Relaxed structures: amorphous Ti47La33Hf20 oxide

A learned potential made each cell by melting and quenching, and DFT then relaxed it at 0 K.

A cell of the glass, with its volume free (Hf7La12O66Ti17), relaxed in r2SCAN+rVV10:
102
Lattice="11.1308 0 0 0 11.1308 0 0 0 11.1308" pbc="T T T"
O 8.281 11.014 0.18
Ti 2.773 2.309 0.377
O 10.839 5.114 0.582
La 3.616 9.934 0.844
Hf 6.306 6.818 0.916
O 10.773 7.647 1.101
O 0.341 0.226 1.315
O 3.947 1.129 1.323
O 5.833 3.44 1.326
O 7.811 5.472 1.417
Ti 5.757 1.092 1.572
Ti 7.737 3.675 1.731
O 9.6 3.21 1.831
O 7.403 8.171 1.808
O 5.715 10.468 1.798
Hf 9.56 0.778 1.856
O 2.738 3.247 1.883
O 2.602 7.881 1.941
O 7.629 1.572 2.147
O 5.037 6.402 2.5
La 0.576 9.088 2.606
O 9.471 10.049 2.71
La 10.197 5.481 2.879
O 2.537 10.47 3.167
Ti 3.594 7.19 3.264
La 1.536 1.715 3.382
La 4.692 4.018 3.434
O 5.45 1.642 3.548
O 7.227 3.709 3.549
O 10.295 1.198 3.732
O 0.694 4.042 3.787
La 6.763 9.04 3.793
Ti 7.135 1.819 4.085
O 0.183 7.097 4.131
O 4.354 8.585 4.149
O 3.125 5.743 4.358
O 7.663 0.06 4.475
O 2.996 3.125 4.773
Hf 9.822 10.608 4.831
O 9.291 4.678 4.926
O 0.48 9.626 4.9
Ti 1.767 4.392 5.126
O 7.036 6.856 5.095
Hf 2.723 9.989 5.1
O 1.78 0.646 5.431
O 8.664 9.067 5.536
Ti 7.909 5.355 5.748
O 2.459 8.075 5.768
O 7.346 2.21 5.897
O 5.676 4.472 5.929
Ti 0.773 7.392 5.864
O 4.235 10.741 6.226
O 9.644 0.476 6.484
O 0.953 3.033 6.486
O 1.236 5.715 6.459
La 4.615 6.782 6.476
O 6.154 8.872 6.592
Ti 7.845 8.008 6.819
O 8.915 6.472 6.912
La 9.726 2.705 6.954
La 7.254 11.085 7.019
Ti 1.48 1.226 7.146
Ti 6.244 3.257 7.14
O 7.934 4.173 7.274
O 0.228 8.253 7.431
O 5.435 1.597 7.509
Ti 4.15 0.316 7.866
O 2.927 1.857 7.947
O 6.544 6.792 7.949
O 2.09 10.502 7.875
O 3.564 5.443 8.271
O 4.121 7.963 8.425
O 7.949 9.1 8.403
O 0.218 1.461 8.476
O 8.138 1.489 8.624
La 1.79 4.042 8.63
Ti 1.114 9.127 8.696
O 6.144 3.859 8.927
O 5.289 10.446 8.924
Hf 5.974 8.499 9.024
O 10.293 4.012 9.218
La 8.255 5.535 9.166
O 10.214 6.984 9.736
O 11.01 9.954 9.777
Hf 3.568 6.629 9.871
O 1.878 8.077 10.048
O 3.722 3.176 10.237
Hf 0.462 0.67 10.346
Ti 7.941 1.499 10.362
O 1.918 5.59 10.4
O 7.303 7.419 10.356
O 2.413 0.47 10.635
Ti 5.452 3.611 10.558
O 6.118 1.595 10.826
O 8.127 3.422 10.832
O 5.122 5.474 10.807
Ti 0.395 6.68 10.844
O 0.995 2.731 10.856
O 4.886 8.086 10.931
O 9.859 1.616 10.977
Ti 10.304 3.517 10.978
La 8.991 8.857 11.038

A cell of the glass, with its volume free (Hf7La12O66Ti17), relaxed in r2SCAN+rVV10:
102
Lattice="11.1204 0 0 0 11.1204 0 0 0 11.1204" pbc="T T T"
O 5.652 6.793 0.042
Ti 4.452 10.944 0.061
Hf 2.011 2.192 0.332
Ti 6.566 8.45 0.437
O 3.811 2.835 0.471
O 2.766 5.809 0.548
Ti 9.444 6.367 0.456
La 0.579 9.651 0.619
O 7.901 9.765 0.649
O 8.741 1.407 0.685
O 4.802 9.159 0.733
La 6.394 2.561 0.767
O 0.089 6.25 1.264
O 1.122 3.755 1.357
O 7.93 7.421 1.394
O 2.36 8.382 1.544
O 4.928 0.636 1.678
O 8.969 5.12 1.812
O 5.938 4.323 2.126
O 10.988 0.372 2.181
O 2.329 1.384 2.31
Ti 10.688 4.428 2.256
La 3.65 4.548 2.283
O 10.21 8.777 2.308
Ti 8.484 9.198 2.432
Ti 9.047 1.34 2.503
Hf 3.986 8.461 2.721
O 6.149 8.985 2.755
O 7.525 2.177 2.915
O 10.068 2.878 2.991
La 7.016 6.013 3.074
O 4.626 6.608 3.183
O 8.396 10.83 3.239
Ti 4.035 0.898 3.294
Ti 1.068 0.591 3.514
O 3.429 10.237 3.549
La 0.512 7.469 3.615
O 4.334 2.661 3.801
O 0.048 5.159 3.803
O 8.101 8.391 4.182
O 5.658 0.385 4.321
O 2.65 7.937 4.311
Ti 6.358 9.829 4.424
O 2.76 4.634 4.561
O 0.952 10.156 4.564
O 0.079 1.471 4.782
O 2.676 1.099 4.909
La 6.407 2.647 4.992
O 8.565 5.159 5.111
O 4.994 8.87 5.234
Ti 2.979 2.985 5.37
O 5.974 5.254 5.362
La 10.353 3.593 5.487
Hf 2.807 9.714 5.562
La 3.894 6.368 5.683
O 10.605 7.696 5.769
O 8.546 2.048 5.921
Hf 8.898 8.666 6.052
O 9.595 10.583 6.112
Ti 0.057 0.233 6.197
O 7.23 10.134 6.181
Ti 7.412 5.688 6.354
O 1.523 3.284 6.545
O 4.348 3.298 6.46
O 7.395 7.458 6.721
O 2.716 8.08 6.895
Ti 8.028 0.661 7.014
O 6.379 1.38 7.143
O 1.285 10.256 7.096
O 3.857 10.626 7.075
O 10.815 1.403 7.539
La 5.613 9.114 7.7
O 10.47 4.235 7.933
O 7.564 4.846 7.966
La 0.547 7.853 7.956
O 9.381 8.74 8.109
O 4.996 6.766 8.302
Hf 0.889 2.819 8.404
O 2.526 1.575 8.649
La 4.819 2.419 8.577
Hf 2.584 10.679 8.682
O 8.378 0.22 8.789
Ti 9.129 4.427 9.185
Hf 6.297 5.836 9.516
O 1.449 6.411 9.513
O 4.205 9.777 9.496
O 8.556 2.815 9.61
O 1.565 9.172 9.606
O 7.027 8.58 9.725
Ti 8.869 9.29 9.782
O 1.821 3.763 9.943
O 5.735 4.042 9.933
Ti 9.511 1.211 10.124
O 5.53 0.867 10.228
O 0.122 1.845 10.216
O 8.219 5.883 10.169
La 3.396 7.585 10.343
O 10.119 10.576 10.331
O 10.358 4.89 10.551
O 9.916 8.025 10.635
O 2.617 0.194 10.928
Ti 1.209 5.277 10.909

A cell of the glass, with its volume free (Hf7La12O66Ti17), relaxed in r2SCAN+rVV10:
102
Lattice="11.0474 0 0 0 11.0474 0 0 0 11.0474" pbc="T T T"
O 10.726 1.852 0.008
La 6.395 5.934 0.036
O 0.251 7.554 0.432
La 9.329 9 0.366
O 4.134 4.671 0.488
O 0.929 4.295 0.701
O 8.166 11.033 0.701
Hf 0.954 0.62 1.062
Hf 2.413 5.608 1.159
O 2.35 10.204 1.417
Hf 4.438 2.969 1.499
O 8.376 6.741 1.465
O 2.973 7.55 1.467
O 5.414 10.027 1.497
O 6.25 1.618 1.604
Ti 4.606 8.37 1.835
O 2.665 1.854 1.856
Ti 7.013 10.868 2.049
O 8.569 3.153 2.141
La 9.998 5.037 2.076
O 10.788 10.332 2.23
O 6.114 4.196 2.317
O 5.825 7.063 2.373
O 7.99 9.178 2.539
O 1.042 6.184 2.657
O 0.319 1.749 2.767
O 3.052 4.23 2.76
La 1.297 8.608 2.911
Ti 7.076 2.691 2.978
Ti 7.566 7.466 2.999
La 3.877 0.215 3.209
O 8.293 0.697 3.423
Ti 1.733 2.854 3.357
O 3.838 8.929 3.433
O 4.934 2.436 3.682
Hf 10.286 0.388 3.939
O 6.1 10.858 3.872
O 8.645 6.181 3.983
O 0.63 4.085 4.228
La 4.957 4.812 4.319
O 3.404 6.469 4.471
Hf 1.537 5.884 4.69
O 6.923 8.329 4.682
O 2.388 2.074 4.798
O 7.248 3.051 4.847
Ti 7.542 10.061 4.761
O 1.055 10.597 4.76
O 0.528 7.526 4.928
O 9.4 9.954 5.051
O 10.126 1.84 5.46
O 3.941 10.832 5.543
La 4.553 8.462 5.733
Ti 8.29 5.926 5.77
O 6.442 6.009 5.803
Ti 8.654 2.728 6.021
La 5.412 1.602 6.169
Ti 2.204 10.815 6.266
O 9.172 4.43 6.387
O 6.88 10.657 6.374
O 1.701 5.228 6.587
La 10.838 8.78 6.725
O 2.392 9.135 6.699
La 1.148 2.997 6.767
O 8.929 7.235 6.752
O 3.98 6.635 7.119
O 5.302 4.05 7.181
O 7.767 1.843 7.299
O 2.774 1.161 7.487
Ti 5.61 5.817 7.589
O 0.501 10.938 7.612
O 6.009 8.245 7.996
O 8.737 9.411 8.005
Ti 7.868 11.008 8.063
O 5.096 1.707 8.424
Hf 2.615 5.715 8.393
O 7.25 5.974 8.526
Ti 8.019 7.667 8.489
O 2.848 3.762 8.63
O 1.078 7.651 8.571
O 0.074 2.462 8.678
O 0.503 5.026 9.045
Ti 0.013 0.626 9.213
O 9.202 0.676 9.162
Ti 3.529 0.888 9.205
O 4.708 5.595 9.23
Hf 4.793 3.499 9.314
O 4.047 10.175 9.273
O 6.674 10.756 9.353
O 9.541 7.285 9.472
Ti 5.712 9.137 9.56
Ti 0.184 6.685 9.814
O 1.918 0.747 10.113
O 7.3 8.241 10.207
Ti 0.016 3.604 10.251
O 2.273 6.367 10.307
O 6.491 3.724 10.389
La 2.326 8.93 10.41
O 0.112 10.269 10.566
O 4.146 2.095 10.69
La 8.157 2.143 10.835
O 9.498 4.261 10.755
O 4.787 8.117 10.853

A cell of the glass, with its volume free (Hf7La12O66Ti17), relaxed in r2SCAN+rVV10:
102
Lattice="11.1206 0 0 0 11.1206 0 0 0 11.1206" pbc="T T T"
O 5.615 7.274 0.379
Hf 5.974 9.266 0.356
Hf 0.888 7.513 0.605
O 10.784 9.315 0.552
O 4.18 4.407 0.76
O 2.934 6.775 0.94
La 11.037 2.204 1.036
O 8.325 4.762 1.032
O 4.079 9.39 1.135
O 1.916 3.269 1.232
O 7.762 8.75 1.239
Ti 7.972 0.112 1.621
O 0.701 5.69 1.626
O 6.204 11 1.639
Ti 2.53 10.634 1.656
La 5.397 2.379 1.754
O 8.091 1.962 1.893
O 1.705 8.873 2.006
O 0.825 0.225 2.05
Hf 2.672 4.996 2.197
La 7.248 6.646 2.227
Ti 3.639 8.001 2.508
O 3.6 0.693 2.562
Hf 10.847 9.655 2.637
Ti 8.318 3.612 2.916
O 10.279 3.566 2.89
O 6.571 4.275 2.906
O 9.054 10.535 2.962
O 5.196 7.272 3.062
O 10.694 7.675 3.081
O 3.853 3.611 3.236
Ti 10.892 5.373 3.243
O 8.993 5.546 3.49
O 2.662 6.674 3.514
O 1.466 4.275 3.78
O 3.599 9.283 3.83
O 5.552 1.639 4.034
Ti 4.704 0.058 4.097
Ti 2.492 2.861 4.315
O 7.741 7.72 4.437
O 0.379 10.094 4.492
O 8.126 3.118 4.638
O 6.155 10.175 4.597
O 0.976 1.853 4.824
O 11.019 5.826 5.018
Ti 9.178 6.759 5.077
La 1.369 8.032 5.102
La 5.736 3.766 5.152
La 5.285 8.061 5.312
La 8.384 9.989 5.418
O 3.486 0.357 5.459
Ti 0.45 0.389 5.801
O 9.805 0.694 5.752
O 3.313 3.294 5.799
La 10.055 3.22 5.859
O 10.039 8.117 6.016
O 5.143 5.829 6.181
O 8.69 5.737 6.461
O 3.307 8.611 6.625
O 1.353 10.251 6.956
Ti 3.374 10.566 7.05
O 7.047 8.492 7.065
O 1.579 6.901 7.282
O 5.187 10.3 7.283
La 2.782 4.817 7.444
O 0.392 1.51 7.504
O 6.499 3.706 7.488
O 0.321 4.239 7.728
La 6.756 6.185 7.956
O 7.885 11.061 7.997
O 9.16 2.605 8.094
La 10.504 6.837 8.069
O 3.251 0.836 8.344
Ti 6.614 9.786 8.309
Ti 2.75 7.968 8.378
O 4.043 3.287 8.73
Ti 11.011 2.766 8.787
O 4.197 6.953 8.781
O 10.014 9.048 8.945
O 3.059 9.647 8.99
Ti 5.831 3.282 9.05
Ti 8.46 1.3 9.178
O 8.663 5.724 9.215
La 0.669 10.676 9.21
O 7.178 8.595 9.737
O 5.883 4.94 9.826
O 2.57 5.075 9.844
O 1.385 7.805 9.805
Ti 3.845 0.17 9.887
O 7.043 2.124 9.94
O 1.312 2.204 9.911
O 5.51 10.461 9.895
O 10.136 1.209 9.975
O 10.504 3.887 10.443
Hf 2.873 3.221 10.54
Hf 4.311 6.038 10.649
Hf 9.053 8.858 10.662
O 4.305 1.746 10.817
Ti 9.356 5.21 10.782
O 10.054 6.966 11.048
O 8.391 10.853 10.996
O 2.332 11.059 11.017

A cell of the glass, with its volume free (Hf8La12O66Ti16), relaxed in r2SCAN+rVV10:
102
Lattice="11.1089 0 0 0 11.1089 0 0 0 11.1089" pbc="T T T"
O 2.925 1.117 0.346
La 5.881 3.86 0.404
O 7.627 9.118 0.416
O 8.083 3.63 0.507
La 9.209 5.718 0.521
O 10.753 3.805 0.644
O 8.072 0.633 0.716
O 6.925 6.118 0.795
O 11.066 0.93 0.95
Hf 3.121 6.377 0.901
Hf 9.341 2.159 0.999
O 2.007 7.963 1.65
Ti 0.207 8.05 1.624
O 4.028 10.15 1.574
O 4.719 7.286 1.701
La 6.493 10.437 2.102
Ti 3.077 0.875 2.276
O 2.517 5.132 2.26
O 10.585 6.547 2.321
O 5.704 4.494 2.621
Ti 6.385 6.485 2.593
O 10.613 9.344 2.679
O 4.669 1.484 2.791
O 2.154 2.345 2.807
O 9.478 2.694 2.909
La 0.393 3.926 3.035
O 8.019 5.649 3.128
O 7.249 8.029 3.054
La 3.609 8.599 3.525
O 2.277 10.719 3.481
O 7.512 0.834 3.813
La 3.841 3.744 3.763
O 5.389 9.811 3.991
La 7.629 3.641 4.214
La 9.145 7.304 4.242
Hf 0.547 10.11 4.239
O 5.068 6.597 4.344
O 1.293 8.167 4.624
O 11.006 0.871 4.706
O 10.172 5.055 4.765
Hf 8.989 0.636 5.087
O 5.623 2.923 5.122
O 9.735 9.709 5.139
La 5.451 0.429 5.318
O 1.152 3.611 5.44
O 3.397 1.789 5.715
O 6.936 5.485 6.022
O 8.631 2.34 6.079
Ti 5.228 6.303 6.091
O 3.363 9.523 6.094
O 7.63 10.674 6.242
Ti 11.042 4.641 6.297
O 4.126 4.766 6.264
O 0.754 9.956 6.418
Hf 1.659 8.005 6.592
La 1.283 1.529 6.697
Ti 4.434 2.935 6.679
O 0.894 6.094 6.946
O 5.811 8.036 6.89
O 3.515 7.149 6.97
O 8.796 8.257 6.98
Ti 10.113 9.697 7.013
O 9.31 5.557 7.126
O 9.921 0.375 7.32
Ti 7.141 9.258 7.27
O 5.679 1.908 7.483
Ti 4.128 9.021 7.626
O 10.765 3.25 7.729
O 5.483 10.379 7.683
Ti 7.409 5.288 7.854
O 3.051 3.017 8.011
Hf 8.847 2.07 8.114
O 11.028 8.218 8.169
O 5.713 5.762 8.328
O 2.263 8.9 8.341
Ti 9.852 6.657 8.388
O 7.71 3.68 8.518
La 3.254 5.374 8.634
O 3.621 0.409 9.016
Ti 5.622 0.803 8.999
O 7.484 9.259 9.016
O 7.546 0.822 9.056
O 8.225 6.487 9.248
O 1.163 1.523 9.314
O 10.673 5.427 9.5
O 4.3 8.693 9.674
Ti 3.049 2.109 9.817
Hf 0.226 3.509 9.821
Ti 1.106 8.349 9.766
O 9.872 2.043 9.948
O 9.918 10.383 9.947
O 4.895 2.386 9.958
O 2.066 6.886 10.214
O 2.163 3.764 10.278
La 6.198 7.564 10.271
Ti 8.1 10.456 10.416
Ti 0.223 0.31 10.463
O 1.524 9.952 10.642
O 5.693 10.893 10.617
O 4.401 5.533 10.696
Hf 3.7 10.321 10.743
O 10.751 7.866 10.99

A cell of the glass, with its volume free (Hf7La12O66Ti17), relaxed in r2SCAN+rVV10:
102
Lattice="11.1998 0 0 0 11.1998 0 0 0 11.1998" pbc="T T T"
O 8.605 9.57 0.038
O 3.922 10.949 0.48
O 9.835 1.303 0.734
O 5.625 7.95 0.741
Ti 6.227 4.088 0.776
O 8.631 6.77 0.988
Ti 5.305 9.777 0.985
O 10.052 4.388 1.065
O 1.643 3.827 1.177
Hf 7.915 0.948 1.61
O 4.442 3.904 1.618
O 3.59 6.493 1.596
La 2.002 9.991 1.71
O 6.343 2.249 1.786
O 6.675 10.533 1.866
Ti 9.118 5.459 2.156
O 0.187 8.473 2.206
O 1.482 1.012 2.306
O 7.326 4.702 2.265
La 8.718 8.729 2.343
La 10.972 2.626 2.374
Hf 2.746 4.834 2.536
O 4.219 9.162 2.561
Ti 4.811 2.441 2.828
O 9.051 10.943 2.872
Ti 4.77 7.409 2.991
O 4.077 0.838 3.176
O 6.588 7.492 3.201
O 1.033 5.569 3.425
O 9.69 6.794 3.409
O 8.286 1.923 3.511
Ti 0.286 7.388 3.599
O 3.02 3.156 3.727
O 9.578 4.229 3.706
Ti 2.231 1.327 3.985
O 3.846 5.867 4.02
Hf 7.646 3.756 4.144
O 2.016 7.92 4.245
O 5.693 3.16 4.262
O 2.011 10.563 4.286
Ti 8.122 0.102 4.534
O 0.697 2.062 4.641
O 8.017 9.365 4.747
O 4.79 7.967 4.83
O 6.449 0.448 4.868
La 4.517 10.44 5.032
O 10.917 8.591 5.077
O 7.185 5.679 5.218
Hf 6.838 7.79 5.242
La 0.422 4.328 5.499
Ti 1.358 9.356 5.486
Hf 3.104 6.856 5.716
O 3.24 1.128 5.769
O 9.015 0.444 6.145
O 8.089 3.489 6.126
La 4.318 3.244 6.191
O 1.387 6.226 6.576
O 2.782 8.708 6.571
O 8.286 7.428 6.677
O 5.952 9.09 6.658
O 2.204 3.485 6.82
Ti 8.205 5.598 6.8
O 10.035 5.367 6.865
O 4.369 5.754 6.886
Ti 8.952 2.129 7.002
O 0.707 10.335 6.969
O 10.59 2.692 7.134
La 9.607 9.396 7.061
La 1.383 1.424 7.351
Ti 11.151 6.195 8.204
O 5.446 3.565 8.321
O 7.187 5.596 8.305
O 0.046 8.022 8.365
Ti 5.681 9.259 8.434
O 4.082 10.201 8.517
O 6.099 0.875 8.612
O 8.344 2.508 8.641
Hf 5.175 5.523 8.67
O 7.65 9.276 8.656
La 1.951 9.163 8.947
O 5.343 7.597 9.127
O 2.891 1.444 9.165
O 0.743 4.912 9.198
O 9.627 11.128 9.153
O 9.623 6.095 9.311
Ti 6.575 2.432 9.438
O 0.321 2.046 9.84
Hf 4.479 0.544 9.899
O 3.517 5.685 9.876
La 9.841 3.864 9.997
Ti 7.935 10.602 9.988
La 7.765 7.219 10.166
La 2.447 3.549 10.261
O 5.947 10.074 10.341
Ti 10.774 0.547 10.482
O 5.079 2.41 10.605
O 0.875 10.527 10.724
O 7.458 0.986 10.811
O 7.51 3.593 10.807
O 5.829 5.556 10.887
O 3.023 8.369 10.903
Ti 4.161 7.011 11.104
